Relaxed surfaces of BaNi2As2 (I4/mmm)

Miller indices refer to the conventional cell with roughly a = 4.1 Å, c = 12.0 Å. A slab's termination, or an adsorbate's site, needn't be the most stable one. Unless it was free, the lattice is the bulk crystal's, which may come from another functional.

A (001) slab with F added as an adsorbate (16 As, 8 Ba, 1 F and 16 Ni atoms), relaxed in RPBE with the first 22 atoms held:
41
Lattice="5.9207 5.9207 0 -5.9207 5.9207 0 0 0 27.8211" pbc="T T F"
Ba 0 0 7.092
Ba 0 5.921 7.092
As 0 2.96 8.483
As -2.96 5.921 8.483
As 2.96 5.921 8.483
As 0 8.881 8.483
Ni -1.506 1.506 9.653
Ni 1.506 1.506 9.653
Ni -4.415 4.415 9.653
Ni -1.506 4.415 9.653
Ni 1.506 4.415 9.653
Ni 4.415 4.415 9.653
Ni -1.506 7.426 9.653
Ni 1.506 7.426 9.653
As 0 0 10.735
As 0 5.921 10.735
As -2.96 2.96 10.878
As 2.96 2.96 10.878
Ba 0 2.96 12.661
Ba -2.96 5.921 12.661
Ba 2.96 5.921 12.661
Ba 0 8.881 12.661
As 2.96 3.116 14.607
As -5.654 5.921 14.564
As -0.266 5.921 14.564
As 2.96 8.726 14.607
Ni -1.201 1.525 15.596
Ni 1.201 4.396 15.596
Ni 1.201 7.446 15.596
Ni -1.201 10.316 15.596
Ni 1.556 1.614 15.794
Ni -1.556 4.306 15.794
Ni -1.556 7.535 15.794
Ni 1.556 10.227 15.794
As 2.96 5.921 16.187
As -2.96 5.921 16.826
As 0 2.96 17.067
As 0 8.881 17.067
Ba 2.96 3.676 18.49
Ba 2.96 8.165 18.49
F 2.96 5.921 19.699

A (001) slab with F added as an adsorbate (16 As, 8 Ba, 1 F and 16 Ni atoms), relaxed in RPBE with the first 22 atoms held:
41
Lattice="5.9207 5.9207 0 -5.9207 5.9207 0 0 0 27.8211" pbc="T T F"
Ba 0 0 7.092
Ba 0 5.921 7.092
As 0 2.96 8.483
As -2.96 5.921 8.483
As 2.96 5.921 8.483
As 0 8.881 8.483
Ni -1.506 1.506 9.653
Ni 1.506 1.506 9.653
Ni -4.415 4.415 9.653
Ni -1.506 4.415 9.653
Ni 1.506 4.415 9.653
Ni 4.415 4.415 9.653
Ni -1.506 7.426 9.653
Ni 1.506 7.426 9.653
As 0 0 10.735
As 0 5.921 10.735
As -2.96 2.96 10.878
As 2.96 2.96 10.878
Ba 0 2.96 12.661
Ba -2.96 5.921 12.661
Ba 2.96 5.921 12.661
Ba 0 8.881 12.661
As -5.913 5.913 14.488
As -0.005 5.925 14.487
As -2.954 2.954 14.603
As 2.958 2.963 14.599
Ni -1.445 1.445 15.673
Ni 1.457 1.469 15.684
Ni -4.456 4.456 15.679
Ni -1.467 4.479 15.675
Ni 1.459 4.462 15.68
Ni 4.451 4.464 15.684
Ni -1.466 7.386 15.688
Ni 1.442 7.388 15.675
As -0.014 2.968 16.812
As -2.969 5.924 16.825
As 2.952 5.935 16.812
As -0.003 8.889 16.825
Ba -2.96 2.96 18.319
Ba 2.929 2.992 18.642
F 2.787 3.133 20.893

A (001) slab (16 As, 8 Ba and 16 Ni atoms), relaxed in RPBE with the first 22 atoms held:
40
Lattice="5.9207 5.9207 0 -5.9207 5.9207 0 0 0 27.8211" pbc="T T F"
Ba 0 0 7.092
Ba 0 5.921 7.092
As 0 2.96 8.483
As -2.96 5.921 8.483
As 2.96 5.921 8.483
As 0 8.881 8.483
Ni -1.506 1.506 9.653
Ni 1.506 1.506 9.653
Ni -4.415 4.415 9.653
Ni -1.506 4.415 9.653
Ni 1.506 4.415 9.653
Ni 4.415 4.415 9.653
Ni -1.506 7.426 9.653
Ni 1.506 7.426 9.653
As 0 0 10.735
As 0 5.921 10.735
As -2.96 2.96 10.878
As 2.96 2.96 10.878
Ba 0 2.96 12.661
Ba -2.96 5.921 12.661
Ba 2.96 5.921 12.661
Ba 0 8.881 12.661
As -5.901 5.921 14.443
As -0.019 5.921 14.443
As 2.96 2.984 14.605
As 2.96 8.858 14.605
Ni -1.435 1.444 15.677
Ni 1.463 1.464 15.672
Ni -4.457 4.456 15.672
Ni -1.463 4.456 15.672
Ni 1.435 4.476 15.677
Ni -1.463 7.385 15.672
Ni 1.435 7.365 15.677
Ni -1.435 10.397 15.677
As 0 2.96 16.845
As -2.96 5.921 16.833
As 2.96 5.921 16.83
As 0 8.881 16.845
Ba 2.96 2.966 18.239
Ba 2.96 8.875 18.239
